Relaxed point defects in IrSiS (P21/c)

Each is one defect in a periodic cell, named by the atoms that it adds and removes. Nearby atoms may have rearranged, and its site needn't be the most stable one. Unless it was free, the lattice is the bulk crystal's, which may come from another functional.

One Ir vacancy (Ir23S24Si24, charge +1), loosely relaxed in r2SCAN+rVV10:
71
Lattice="1.4458 0 11.0417 8.042 -5.8839 -5.5203 8.042 5.8839 -5.5203" pbc="T T T"
Si 14.735 -0.797 -10.063
S 13.341 0.638 -9.009
Ir 13.01 -0.035 -6.654
Si 15.259 0.722 -6.533
S 12.208 2.26 -6.265
S 9.806 -2.266 -4.806
S 9.734 3.602 -4.782
Si 6.688 -0.773 -4.505
Si 12.543 -0.753 -4.487
Ir 8.915 0.015 -4.365
Ir 14.759 0.029 -4.364
Ir 6.113 -2.964 -3.922
Ir 11.916 -2.91 -3.894
Ir 6.104 2.958 -3.904
Ir 11.89 2.976 -3.904
Si 8.352 2.197 -3.784
Si 8.369 -3.463 -3.718
S 5.237 0.655 -3.513
S 11.099 0.672 -3.496
S 8.552 5.219 -2.085
S 8.648 -0.658 -1.997
S 14.465 -0.667 -2.001
Si 11.417 3.721 -1.761
Si 5.602 -2.197 -1.728
Si 11.45 -2.164 -1.727
Si 5.607 3.699 -1.729
Ir 7.859 -2.983 -1.568
Ir 7.828 2.915 -1.609
Ir 4.967 -0.037 -1.149
Ir 10.809 -0.022 -1.126
Ir 16.649 -0.014 -1.143
Si 7.194 0.769 -1.015
Si 13.036 0.777 -1.017
S 10.008 -3.605 -0.72
S 4.171 2.259 -0.744
S 10 2.282 -0.738
S 7.532 3.607 0.749
S 7.522 -2.267 0.76
S 13.393 -2.28 0.753
Si 10.342 -0.755 1.034
Si 4.436 -0.728 1.029
Ir 6.707 0.026 1.141
Ir 12.583 0.022 1.148
Ir 9.707 -2.91 1.622
Ir 9.711 2.967 1.616
Si 6.071 -3.71 1.745
Si 11.938 -3.706 1.717
Si 6.102 2.178 1.749
Si 11.942 2.168 1.75
S 8.897 -5.216 2.003
S 2.98 0.749 1.977
S 8.888 0.668 2.022
S 6.426 -0.661 3.502
S 12.289 -0.678 3.503
Si 9.234 -2.168 3.778
Si 9.251 3.706 3.791
Ir 5.62 -2.955 3.911
Ir 11.47 -3.001 3.91
Ir 5.626 2.919 3.914
Ir 11.465 2.898 3.919
Ir 2.715 -0.016 4.331
Ir 8.603 -0.03 4.384
Si 4.957 0.765 4.463
Si 10.835 0.755 4.507
S 7.793 -3.61 4.77
S 7.804 2.272 4.78
S 5.347 -2.273 6.277
Si 2.278 -0.777 6.496
Ir 4.517 0.029 6.634
S 4.235 -0.691 9.059
Si 2.721 0.743 9.839

One Si vacancy (Ir24S24Si23, charge +2), loosely relaxed in r2SCAN+rVV10:
71
Lattice="1.4458 0 11.0417 8.042 -5.8839 -5.5203 8.042 5.8839 -5.5203" pbc="T T T"
Si 14.736 -0.778 -10.005
S 13.319 0.655 -8.973
Ir 13.141 -0.003 -6.653
S 12.247 2.301 -6.263
S 9.736 -2.289 -4.785
S 9.729 3.61 -4.777
Si 6.67 -0.755 -4.517
Si 12.508 -0.777 -4.484
Ir 8.924 0.004 -4.385
Ir 14.766 0.029 -4.414
Ir 6.053 -2.905 -3.896
Ir 11.901 -2.919 -3.909
Ir 6.063 2.961 -3.907
Ir 11.895 2.974 -3.909
Si 8.281 -3.688 -3.792
Si 8.298 2.162 -3.791
S 5.233 0.673 -3.512
S 11.08 0.656 -3.501
S 14.474 -0.665 -2.081
S 8.609 -0.732 -2.009
S 8.573 5.287 -1.967
Si 11.433 -2.209 -1.729
Si 5.587 -2.131 -1.74
Si 5.649 3.718 -1.741
Si 11.424 3.698 -1.74
Ir 7.827 -2.88 -1.627
Ir 7.864 2.894 -1.637
Ir 16.621 -0.033 -1.165
Ir 10.802 -0.062 -1.133
Ir 4.955 0.001 -1.144
Si 7.195 0.752 -1.016
Si 13.026 0.774 -1.027
S 9.983 -3.621 -0.74
S 4.174 2.301 -0.744
S 10.008 2.253 -0.734
S 7.537 -2.272 0.731
S 13.388 -2.282 0.734
S 7.549 3.591 0.728
Si 4.486 -0.761 1.022
Si 10.36 -0.78 1.048
Ir 6.724 0.024 1.145
Ir 0.86 0.036 1.166
Ir 12.596 0.019 1.16
Ir 9.701 -2.923 1.623
Ir 9.71 2.941 1.621
Si 6.077 -3.708 1.702
Si 11.935 -3.7 1.741
Si 6.1 2.173 1.724
Si 11.95 2.172 1.747
S 8.859 -5.235 1.973
S 3.027 0.67 2.028
S 8.898 0.651 2.02
S 6.44 -0.672 3.502
S 12.357 -0.652 3.544
Si 9.247 -2.185 3.788
Si 9.239 3.695 3.785
Ir 5.627 -2.968 3.892
Ir 11.484 -2.966 3.912
Ir 5.63 2.911 3.889
Ir 11.483 2.923 3.917
Ir 2.733 -0.033 4.366
Ir 8.624 -0.034 4.368
Si 4.986 0.758 4.49
Si 10.855 0.779 4.51
S 7.79 -3.614 4.775
S 7.801 2.268 4.776
S 5.331 -2.28 6.258
Si 2.278 -0.802 6.536
Ir 4.5 0.031 6.661
S 4.231 -0.65 9.022
Si 2.782 0.76 10.016

One Si vacancy (Ir24S24Si23, charge -2, atomic moments summing to 1.6 μB), relaxed in r2SCAN+rVV10:
71
Lattice="1.4458 0 11.0417 8.042 -5.8839 -5.5203 8.042 5.8839 -5.5203" pbc="T T T"
Si 14.745 -0.742 -9.992
S 13.326 0.674 -8.994
Ir 12.892 -0.06 -6.607
S 12.209 2.246 -6.257
S 9.736 -2.28 -4.78
S 9.727 3.612 -4.78
Si 6.699 -0.767 -4.502
Si 12.554 -0.775 -4.502
Ir 8.928 0.034 -4.385
Ir 14.766 0.003 -4.344
Ir 6.059 -2.918 -3.921
Ir 11.903 -2.928 -3.899
Ir 6.067 2.981 -3.9
Ir 11.894 2.962 -3.911
Si 8.289 -3.715 -3.757
Si 8.296 2.183 -3.774
S 5.265 0.672 -3.502
S 11.091 0.656 -3.491
S 8.625 -0.683 -2.016
S 14.493 -0.662 -2.026
S 8.577 5.303 -1.956
Si 11.42 3.705 -1.753
Si 5.607 -2.19 -1.743
Si 11.427 -2.195 -1.735
Si 5.602 3.749 -1.723
Ir 7.827 -2.912 -1.633
Ir 7.833 2.924 -1.623
Ir 4.957 -0.039 -1.142
Ir 10.807 -0.033 -1.144
Ir 16.653 -0.037 -1.144
Si 7.194 0.771 -1.029
Si 13.041 0.766 -1.031
S 9.976 -3.624 -0.753
S 4.164 2.267 -0.741
S 9.996 2.272 -0.746
S 7.52 -2.305 0.729
S 13.386 -2.265 0.741
S 7.528 3.616 0.738
Si 4.492 -0.774 1.018
Si 10.36 -0.769 1.023
Ir 6.724 0.024 1.137
Ir 12.59 0.041 1.133
Ir 0.886 0.027 1.152
Ir 9.72 -2.918 1.607
Ir 9.71 2.964 1.611
Si 6.074 -3.749 1.709
Si 11.943 -3.703 1.734
Si 6.094 2.178 1.732
Si 11.945 2.182 1.739
S 8.925 -5.222 1.988
S 3.056 0.652 2.023
S 8.901 0.662 2.008
S 6.435 -0.668 3.493
S 12.286 -0.657 3.483
Si 9.245 -2.182 3.773
Si 9.248 3.704 3.779
Ir 5.619 -2.971 3.886
Ir 11.474 -2.967 3.904
Ir 5.632 2.913 3.905
Ir 11.476 2.915 3.907
Ir 2.769 -0.047 4.374
Ir 8.609 -0.033 4.372
Si 4.987 0.764 4.491
Si 10.846 0.759 4.492
S 7.801 -3.612 4.761
S 7.805 2.275 4.781
S 5.336 -2.273 6.251
Si 2.303 -0.769 6.53
Ir 4.54 0.034 6.66
S 4.24 -0.667 9.018
Si 2.8 0.765 10.03

One Si vacancy (Ir24S24Si23, charge +1, atomic moments summing to 0.8 μB), loosely relaxed in r2SCAN+rVV10:
71
Lattice="1.4458 0 11.0417 8.042 -5.8839 -5.5203 8.042 5.8839 -5.5203" pbc="T T T"
Si 14.74 -0.772 -10
S 13.313 0.655 -8.964
Ir 13.144 0.015 -6.627
S 12.235 2.299 -6.257
S 9.731 -2.29 -4.784
S 9.729 3.614 -4.787
Si 6.675 -0.762 -4.513
Si 12.506 -0.775 -4.48
Ir 8.924 0.007 -4.389
Ir 14.749 0.045 -4.432
Ir 6.052 -2.912 -3.895
Ir 11.9 -2.92 -3.909
Ir 6.065 2.967 -3.903
Ir 11.891 2.977 -3.908
Si 8.282 -3.699 -3.778
Si 8.301 2.165 -3.797
S 5.241 0.672 -3.51
S 11.076 0.658 -3.497
S 14.479 -0.66 -2.082
S 8.61 -0.746 -2.01
S 8.606 5.249 -1.986
Si 11.43 -2.213 -1.728
Si 5.584 -2.141 -1.739
Si 5.662 3.739 -1.732
Si 11.424 3.701 -1.742
Ir 7.82 -2.899 -1.621
Ir 7.872 2.888 -1.642
Ir 16.628 -0.029 -1.157
Ir 10.806 -0.061 -1.134
Ir 4.957 -0.003 -1.145
Si 7.196 0.748 -1.019
Si 13.032 0.77 -1.028
S 9.972 -3.624 -0.742
S 4.179 2.306 -0.748
S 10.01 2.253 -0.734
S 7.526 -2.275 0.735
S 13.389 -2.28 0.736
S 7.54 3.598 0.718
Si 4.484 -0.757 1.02
Si 10.363 -0.781 1.047
Ir 6.722 0.024 1.143
Ir 0.867 0.034 1.155
Ir 12.599 0.021 1.156
Ir 9.698 -2.924 1.621
Ir 9.708 2.947 1.617
Si 6.074 -3.703 1.705
Si 11.933 -3.702 1.741
Si 6.099 2.178 1.722
Si 11.947 2.172 1.746
S 8.85 -5.235 1.98
S 3.037 0.672 2.024
S 8.9 0.651 2.017
S 6.436 -0.67 3.502
S 12.341 -0.653 3.541
Si 9.243 -2.185 3.786
Si 9.24 3.701 3.78
Ir 5.624 -2.97 3.891
Ir 11.48 -2.962 3.907
Ir 5.631 2.912 3.89
Ir 11.478 2.921 3.911
Ir 2.748 -0.04 4.373
Ir 8.616 -0.034 4.372
Si 4.988 0.761 4.497
Si 10.85 0.774 4.503
S 7.79 -3.613 4.78
S 7.801 2.272 4.777
S 5.328 -2.28 6.257
Si 2.279 -0.793 6.531
Ir 4.507 0.031 6.666
S 4.23 -0.654 9.023
Si 2.787 0.767 10.019

One Si vacancy (Ir24S24Si23, charge -3, atomic moments summing to 0.8 μB), relaxed in r2SCAN+rVV10:
71
Lattice="1.4458 0 11.0417 8.042 -5.8839 -5.5203 8.042 5.8839 -5.5203" pbc="T T T"
Si 14.752 -0.739 -9.994
S 13.323 0.677 -9.01
Ir 12.896 -0.043 -6.646
S 12.206 2.245 -6.263
S 9.731 -2.284 -4.774
S 9.727 3.611 -4.788
Si 6.7 -0.77 -4.501
Si 12.558 -0.76 -4.526
Ir 8.924 0.037 -4.388
Ir 14.706 -0.021 -4.275
Ir 6.058 -2.92 -3.919
Ir 11.901 -2.922 -3.906
Ir 6.071 2.984 -3.902
Ir 11.885 2.963 -3.914
Si 8.298 2.185 -3.778
Si 8.283 -3.726 -3.733
S 5.269 0.673 -3.501
S 11.082 0.656 -3.5
S 8.623 -0.69 -2.016
S 14.514 -0.665 -2.002
S 8.604 5.271 -1.979
Si 11.418 3.701 -1.756
Si 5.607 -2.198 -1.736
Si 11.425 -2.197 -1.742
Si 5.618 3.766 -1.724
Ir 7.813 -2.919 -1.61
Ir 7.843 2.919 -1.628
Ir 10.808 -0.034 -1.151
Ir 4.959 -0.041 -1.14
Ir 16.677 -0.03 -1.136
Si 7.197 0.771 -1.027
Si 13.048 0.758 -1.035
S 9.969 -3.63 -0.753
S 4.174 2.275 -0.746
S 10 2.271 -0.745
S 7.515 -2.316 0.745
S 13.385 -2.262 0.745
S 7.513 3.635 0.741
Si 4.493 -0.777 1.018
Si 10.355 -0.769 1.018
Ir 6.721 0.024 1.137
Ir 12.581 0.044 1.127
Ir 0.895 0.023 1.157
Ir 9.726 -2.923 1.606
Ir 9.706 2.972 1.606
Si 6.064 -3.769 1.713
Si 11.945 -3.702 1.736
Si 6.094 2.185 1.73
Si 11.941 2.184 1.736
S 8.928 -5.22 1.992
S 3.068 0.654 2.021
S 8.898 0.667 2.005
S 6.431 -0.667 3.493
S 12.273 -0.656 3.483
Si 9.248 -2.182 3.771
Si 9.252 3.71 3.776
Ir 5.612 -2.969 3.888
Ir 11.477 -2.964 3.905
Ir 5.631 2.914 3.908
Ir 11.476 2.914 3.904
Ir 2.772 -0.054 4.374
Ir 8.603 -0.035 4.372
Si 4.985 0.764 4.49
Si 10.844 0.756 4.487
S 7.807 -3.611 4.759
S 7.806 2.278 4.778
S 5.335 -2.271 6.254
Si 2.299 -0.753 6.534
Ir 4.548 0.04 6.66
S 4.246 -0.666 9.02
Si 2.813 0.769 10.033

One S vacancy (Ir24S23Si24, charge -2), loosely relaxed in r2SCAN+rVV10:
71
Lattice="1.4458 0 11.0417 8.042 -5.8839 -5.5203 8.042 5.8839 -5.5203" pbc="T T T"
Si 14.749 -0.762 -10.023
S 13.302 0.669 -9.032
Ir 13.012 -0.014 -6.676
Si 15.236 0.783 -6.556
S 12.203 2.284 -6.273
S 9.712 3.601 -4.759
Si 6.695 -0.761 -4.499
Si 12.468 -0.799 -4.543
Ir 14.746 0.035 -4.396
Ir 8.907 0.06 -4.366
Ir 11.908 -2.949 -3.991
Si 8.403 -3.574 -3.91
Ir 6.074 -2.906 -3.914
Ir 6.074 2.963 -3.896
Ir 11.886 2.984 -3.896
Si 8.301 2.182 -3.767
S 5.245 0.666 -3.504
S 11.098 0.68 -3.503
S 8.644 -0.661 -2.026
S 14.459 -0.678 -2.02
S 8.635 5.231 -2.016
Si 5.611 -2.171 -1.751
Si 11.446 -2.188 -1.828
Ir 7.837 -2.958 -1.656
Si 5.588 3.71 -1.731
Si 11.44 3.715 -1.733
Ir 7.823 2.911 -1.598
Ir 16.644 -0.032 -1.155
Ir 4.961 -0.03 -1.136
Ir 10.81 -0.031 -1.146
Si 7.19 0.762 -1.007
Si 13.038 0.751 -1.023
S 9.999 -3.592 -0.771
S 4.107 2.296 -0.731
S 10 2.272 -0.735
S 7.511 -2.28 0.738
S 13.382 -2.271 0.79
S 7.52 3.605 0.757
Si 4.491 -0.754 1.032
Si 10.34 -0.776 1.02
Ir 0.879 0.041 1.15
Ir 12.569 0.03 1.146
Ir 6.722 0.039 1.154
Ir 9.686 -2.906 1.612
Ir 9.704 2.971 1.615
Si 6.082 -3.703 1.735
Si 11.933 2.175 1.734
Si 11.906 -3.701 1.757
Si 6.037 2.193 1.774
S 8.873 -5.217 2.007
S 3.059 0.691 2.008
S 8.899 0.663 2.026
S 6.442 -0.668 3.517
S 12.276 -0.68 3.54
Si 9.248 3.708 3.784
Ir 5.617 -2.977 3.909
Ir 11.523 -3.014 3.9
Si 9.309 -2.202 3.86
Ir 11.483 2.907 3.892
Ir 5.663 2.908 3.971
Ir 2.761 -0.024 4.382
Ir 8.621 -0.03 4.391
Si 4.993 0.779 4.511
Si 10.845 0.762 4.502
S 7.798 -3.616 4.775
S 7.827 2.282 4.782
S 5.331 -2.279 6.253
Si 2.283 -0.759 6.541
Ir 4.51 0.031 6.673
S 4.235 -0.674 9.034
Si 2.791 0.774 10.038

One S vacancy (Ir24S23Si24, charge +1, atomic moments summing to 0.6 μB), loosely relaxed in r2SCAN+rVV10:
71
Lattice="1.4458 0 11.0417 8.042 -5.8839 -5.5203 8.042 5.8839 -5.5203" pbc="T T T"
Si 14.729 -0.773 -10.034
S 13.293 0.668 -9.027
Ir 13.02 -0.013 -6.67
Si 15.249 0.769 -6.532
S 12.203 2.282 -6.268
S 9.725 3.596 -4.78
Si 12.516 -0.79 -4.527
Si 6.683 -0.742 -4.501
Ir 14.766 0.032 -4.38
Ir 8.896 0.075 -4.373
Ir 11.919 -2.961 -3.974
Ir 6.066 -2.903 -3.92
Ir 6.059 2.961 -3.914
Ir 11.905 2.961 -3.91
Si 8.289 2.19 -3.777
Si 8.18 -3.836 -3.705
S 5.238 0.672 -3.499
S 11.096 0.654 -3.509
S 8.651 -0.658 -2.032
S 14.477 -0.659 -2.022
S 8.642 5.211 -2.015
Si 11.408 -2.177 -1.787
Si 5.595 -2.167 -1.743
Si 5.601 3.722 -1.744
Si 11.437 3.706 -1.74
Ir 7.852 -2.953 -1.627
Ir 7.827 2.912 -1.61
Ir 4.966 -0.028 -1.14
Ir 10.808 -0.03 -1.143
Ir 16.654 -0.02 -1.142
Si 7.2 0.76 -1.02
Si 13.038 0.771 -1.023
S 10.004 -3.6 -0.732
S 4.138 2.289 -0.734
S 10.001 2.271 -0.737
S 7.538 -2.264 0.748
S 7.535 3.614 0.739
S 13.366 -2.267 0.754
Si 4.501 -0.776 1.023
Si 10.341 -0.76 1.029
Ir 0.895 0.03 1.131
Ir 6.729 0.03 1.141
Ir 12.573 0.036 1.142
Ir 9.707 -2.905 1.643
Ir 9.702 2.971 1.615
Si 6.094 -3.707 1.742
Si 11.921 -3.701 1.745
Si 6.09 2.191 1.726
Si 11.935 2.183 1.738
S 8.892 -5.21 2.025
S 3.071 0.651 2.014
S 8.898 0.67 2.023
S 6.44 -0.659 3.504
S 12.288 -0.658 3.534
Si 9.293 -2.167 3.839
Si 9.234 3.716 3.775
Ir 5.627 -2.958 3.903
Ir 11.54 -2.969 3.912
Ir 5.613 2.924 3.888
Ir 11.47 2.926 3.903
Ir 2.762 -0.028 4.381
Ir 8.61 -0.012 4.387
Si 4.993 0.771 4.496
Si 10.836 0.78 4.498
S 7.803 -3.594 4.776
S 7.779 2.29 4.77
S 5.329 -2.259 6.257
Si 2.289 -0.761 6.544
Ir 4.521 0.036 6.665
S 4.239 -0.667 9.022
Si 2.808 0.782 10.003

One S vacancy (Ir24S23Si24, charge -3, atomic moments summing to 0.8 μB), loosely relaxed in r2SCAN+rVV10:
71
Lattice="1.4458 0 11.0417 8.042 -5.8839 -5.5203 8.042 5.8839 -5.5203" pbc="T T T"
Si 14.748 -0.757 -10.026
S 13.301 0.669 -9.037
Ir 13.007 -0.021 -6.675
Si 15.228 0.78 -6.555
S 12.196 2.28 -6.275
S 9.71 3.604 -4.757
Si 6.701 -0.766 -4.502
Si 12.465 -0.799 -4.546
Ir 14.742 0.035 -4.393
Ir 8.914 0.058 -4.369
Ir 11.915 -2.947 -3.999
Si 8.418 -3.553 -3.887
Ir 6.062 -2.903 -3.904
Ir 6.073 2.966 -3.902
Ir 11.885 2.981 -3.901
Si 8.3 2.178 -3.768
S 5.251 0.662 -3.514
S 11.099 0.677 -3.508
S 8.635 -0.667 -2.017
S 14.459 -0.677 -2.02
S 8.626 5.231 -2.015
Si 11.442 -2.193 -1.836
Si 5.606 -2.177 -1.744
Si 5.588 3.704 -1.734
Si 11.444 3.711 -1.734
Ir 7.821 -2.97 -1.641
Ir 7.823 2.908 -1.601
Ir 10.809 -0.036 -1.15
Ir 16.644 -0.029 -1.161
Ir 4.957 -0.035 -1.134
Si 13.036 0.749 -1.02
Si 7.188 0.759 -1.006
S 9.998 -3.6 -0.779
S 4.118 2.294 -0.736
S 10.003 2.272 -0.741
S 7.512 -2.276 0.762
S 13.379 -2.27 0.784
S 7.52 3.603 0.759
Si 4.491 -0.754 1.033
Si 10.342 -0.777 1.018
Ir 12.568 0.031 1.148
Ir 0.869 0.044 1.154
Ir 6.721 0.041 1.157
Ir 9.683 -2.904 1.608
Ir 9.705 2.975 1.614
Si 6.082 -3.701 1.739
Si 11.934 2.176 1.736
Si 11.908 -3.701 1.76
Si 6.038 2.193 1.773
S 8.877 -5.214 2.003
S 3.06 0.692 2.003
S 8.9 0.664 2.022
S 6.436 -0.667 3.523
S 12.275 -0.679 3.543
Si 9.249 3.712 3.783
Ir 5.62 -2.981 3.91
Ir 11.541 -3.003 3.895
Si 9.33 -2.203 3.862
Ir 11.48 2.905 3.895
Ir 5.665 2.907 3.971
Ir 2.758 -0.028 4.371
Ir 8.621 -0.035 4.38
Si 4.988 0.778 4.51
Si 10.842 0.759 4.501
S 7.804 -3.611 4.772
S 7.829 2.284 4.779
S 5.334 -2.283 6.261
Si 2.288 -0.755 6.535
Ir 4.511 0.039 6.67
S 4.232 -0.669 9.046
Si 2.791 0.792 10.049

One interstitial Ir atom (Ir25S24Si24, charge +1), loosely relaxed in r2SCAN+rVV10:
73
Lattice="1.4458 0 11.0417 8.042 -5.8839 -5.5203 8.042 5.8839 -5.5203" pbc="T T T"
Si 14.728 -0.752 -10.04
S 13.28 0.688 -9.046
Ir 13.001 0.041 -6.693
Si 15.244 0.762 -6.557
S 12.182 2.286 -6.256
S 9.706 -2.27 -4.785
S 9.733 3.603 -4.807
Si 6.684 -0.766 -4.499
Si 12.534 -0.785 -4.536
Ir 8.929 0.015 -4.398
Ir 14.774 0.038 -4.4
Ir 6.061 -2.925 -3.92
Ir 11.852 -2.939 -3.902
Ir 11.887 2.933 -3.892
Ir 6.066 2.99 -3.908
Si 8.287 -3.726 -3.798
Si 8.31 2.165 -3.833
S 11.094 0.636 -3.506
S 5.262 0.667 -3.502
S 8.67 -0.713 -2.051
S 8.687 5.207 -2.062
S 14.467 -0.683 -2.023
Si 5.594 -2.224 -1.753
Si 5.72 3.911 -1.832
Si 11.42 -2.188 -1.722
Ir 7.959 2.959 -1.698
Si 11.446 3.682 -1.725
Ir 7.843 -2.989 -1.637
Ir 16.631 -0.034 -1.154
Ir 4.934 -0.119 -1.121
Ir 10.808 -0.046 -1.139
Si 7.247 0.631 -1.033
Si 13.038 0.748 -1.022
S 9.998 -3.634 -0.738
S 10.039 2.248 -0.718
S 3.785 2.006 -0.625
Ir 5.924 2.37 -0.133
S 7.65 3.733 0.641
S 7.525 -2.317 0.736
S 13.371 -2.271 0.782
Si 4.492 -0.833 1.039
Si 10.339 -0.776 1.029
Ir 0.883 0.015 1.123
Ir 12.568 0.023 1.14
Ir 6.738 -0.1 1.209
Ir 9.688 -2.927 1.597
Ir 9.707 2.955 1.615
Si 6.074 -3.725 1.748
Si 11.921 -3.718 1.737
Si 11.934 2.168 1.734
S 8.889 -5.219 2.015
S 3.048 0.616 2.049
S 8.925 0.653 2.034
Si 5.981 1.88 2.065
S 6.449 -0.71 3.547
S 12.272 -0.664 3.496
Si 9.193 -2.183 3.761
Si 9.228 3.703 3.77
Ir 5.626 -2.989 3.911
Ir 11.4 -2.963 3.881
Ir 11.466 2.913 3.898
Ir 5.626 2.912 3.98
Ir 2.777 -0.05 4.389
Ir 8.604 -0.035 4.385
Si 10.837 0.76 4.483
Si 4.999 0.738 4.556
S 7.789 -3.622 4.777
S 7.82 2.266 4.804
S 5.332 -2.282 6.267
Si 2.297 -0.774 6.558
Ir 4.528 0.011 6.686
S 4.227 -0.699 9.01
Si 2.766 0.751 9.998

One interstitial Ir atom (Ir25S24Si24, charge +3), loosely relaxed in r2SCAN+rVV10:
73
Lattice="1.4458 0 11.0417 8.042 -5.8839 -5.5203 8.042 5.8839 -5.5203" pbc="T T T"
Si 14.732 -0.767 -10.059
S 13.295 0.67 -9.029
Ir 12.936 0.013 -6.645
Si 15.242 0.796 -6.579
S 12.185 2.276 -6.262
S 9.688 -2.262 -4.802
S 9.726 3.623 -4.775
Si 6.688 -0.782 -4.501
Si 12.4 -0.62 -4.419
Ir 8.914 0.035 -4.37
Ir 14.797 0.021 -4.401
Ir 6.055 2.944 -3.978
Ir 6.054 -2.93 -3.907
Ir 11.887 2.967 -3.893
Si 8.278 -3.703 -3.799
Ir 11.761 -2.939 -3.818
Si 8.296 2.18 -3.789
S 5.265 0.647 -3.511
S 11.025 0.732 -3.435
S 8.631 5.246 -2.056
S 8.634 -0.664 -2.008
S 14.473 -0.692 -2.026
Si 5.517 3.824 -2.021
Si 5.6 -2.192 -1.749
Si 11.414 -2.188 -1.673
Si 11.447 3.714 -1.729
Ir 7.826 -2.964 -1.624
Ir 7.855 2.956 -1.584
Ir 16.639 -0.027 -1.159
Ir 4.964 -0.06 -1.14
Ir 10.796 -0.033 -1.111
Si 7.201 0.756 -0.994
Si 13.043 0.751 -1.016
S 4.114 2.161 -0.761
S 9.991 -3.626 -0.714
S 10.022 2.25 -0.747
Ir 5.794 3.595 0.22
S 7.906 3.799 0.635
S 7.549 -2.311 0.739
S 13.353 -2.28 0.716
Si 4.481 -0.779 1.017
Si 10.34 -0.779 1.047
Ir 0.87 0.032 1.128
Ir 12.576 0.02 1.145
Ir 6.72 -0.06 1.164
Ir 9.699 -2.934 1.633
Ir 9.732 2.946 1.631
Si 11.941 -3.719 1.743
Si 6.092 -3.688 1.757
Si 5.92 1.929 1.847
Si 11.981 2.17 1.759
S 8.89 -5.199 2.027
S 8.907 0.65 2.038
S 2.997 0.672 2.047
S 6.452 -0.708 3.522
S 12.254 -0.641 3.489
Si 9.226 -2.194 3.797
Si 9.242 3.705 3.795
Ir 5.627 -2.983 3.916
Ir 11.46 -2.962 3.909
Ir 5.613 2.874 3.909
Ir 11.474 2.921 3.919
Ir 2.758 -0.031 4.391
Ir 8.607 -0.038 4.385
Si 5.002 0.729 4.519
Si 10.818 0.784 4.511
S 7.796 2.252 4.749
S 7.791 -3.625 4.785
S 5.34 -2.279 6.261
Si 2.343 -0.746 6.564
Ir 4.542 0.015 6.676
S 4.242 -0.675 9.026
Si 2.788 0.767 10.01

One interstitial Ir atom (Ir25S24Si24, charge -1), loosely relaxed in r2SCAN+rVV10:
73
Lattice="1.4458 0 11.0417 8.042 -5.8839 -5.5203 8.042 5.8839 -5.5203" pbc="T T T"
Si 14.739 -0.783 -10.047
S 13.285 0.645 -9.043
Ir 12.992 -0.004 -6.731
Si 15.209 0.778 -6.54
S 12.205 2.25 -6.26
S 9.717 -2.294 -4.789
S 9.732 3.607 -4.796
Si 6.699 -0.794 -4.508
Si 12.472 -0.678 -4.446
Ir 8.923 0.008 -4.39
Ir 14.805 0.128 -4.345
Ir 6.092 2.93 -4.014
Ir 6.061 -2.935 -3.909
Ir 11.863 2.986 -3.882
Si 8.29 -3.712 -3.783
Si 8.315 2.152 -3.821
Ir 11.717 -2.862 -3.739
S 5.273 0.633 -3.535
S 11.043 0.719 -3.458
S 8.629 5.225 -2.059
S 8.632 -0.673 -2.012
S 14.462 -0.676 -1.975
Si 5.572 3.738 -1.984
Si 5.598 -2.204 -1.739
Ir 7.887 2.88 -1.712
Si 11.418 3.705 -1.722
Ir 7.827 -2.974 -1.618
Si 11.401 -2.172 -1.641
Ir 4.963 -0.06 -1.157
Ir 10.787 -0.018 -1.1
Ir 16.651 -0.026 -1.14
Si 7.193 0.774 -1.008
Si 13.032 0.755 -0.999
S 4.181 2.244 -0.903
S 9.972 -3.626 -0.696
S 9.997 2.269 -0.725
Ir 5.847 3.529 0.25
S 7.975 3.989 0.64
S 7.523 -2.292 0.735
S 13.345 -2.29 0.758
Si 4.458 -0.763 1.012
Si 10.318 -0.764 1.053
Ir 0.869 0.026 1.135
Ir 6.694 -0.047 1.165
Ir 12.558 0.016 1.157
Ir 9.683 -2.921 1.626
Ir 9.769 2.961 1.667
Si 6.061 -3.666 1.751
Si 11.917 -3.719 1.751
Si 11.962 2.16 1.759
Si 5.898 1.961 1.853
S 3.013 0.681 2.016
S 8.877 0.668 2.02
S 8.904 -5.182 2.062
S 6.43 -0.699 3.522
S 12.226 -0.684 3.502
Si 9.227 -2.19 3.794
Si 9.248 3.706 3.791
Ir 5.606 -2.967 3.928
Ir 11.444 -2.972 3.907
Ir 5.603 2.875 3.946
Ir 11.482 2.9 3.929
Ir 2.749 -0.033 4.389
Ir 8.596 -0.048 4.377
Si 4.979 0.739 4.522
Si 10.826 0.752 4.493
S 7.8 2.257 4.725
S 7.789 -3.622 4.783
S 5.335 -2.287 6.279
Si 2.292 -0.758 6.552
Ir 4.523 0.015 6.675
S 4.242 -0.686 9.028
Si 2.803 0.76 10.018
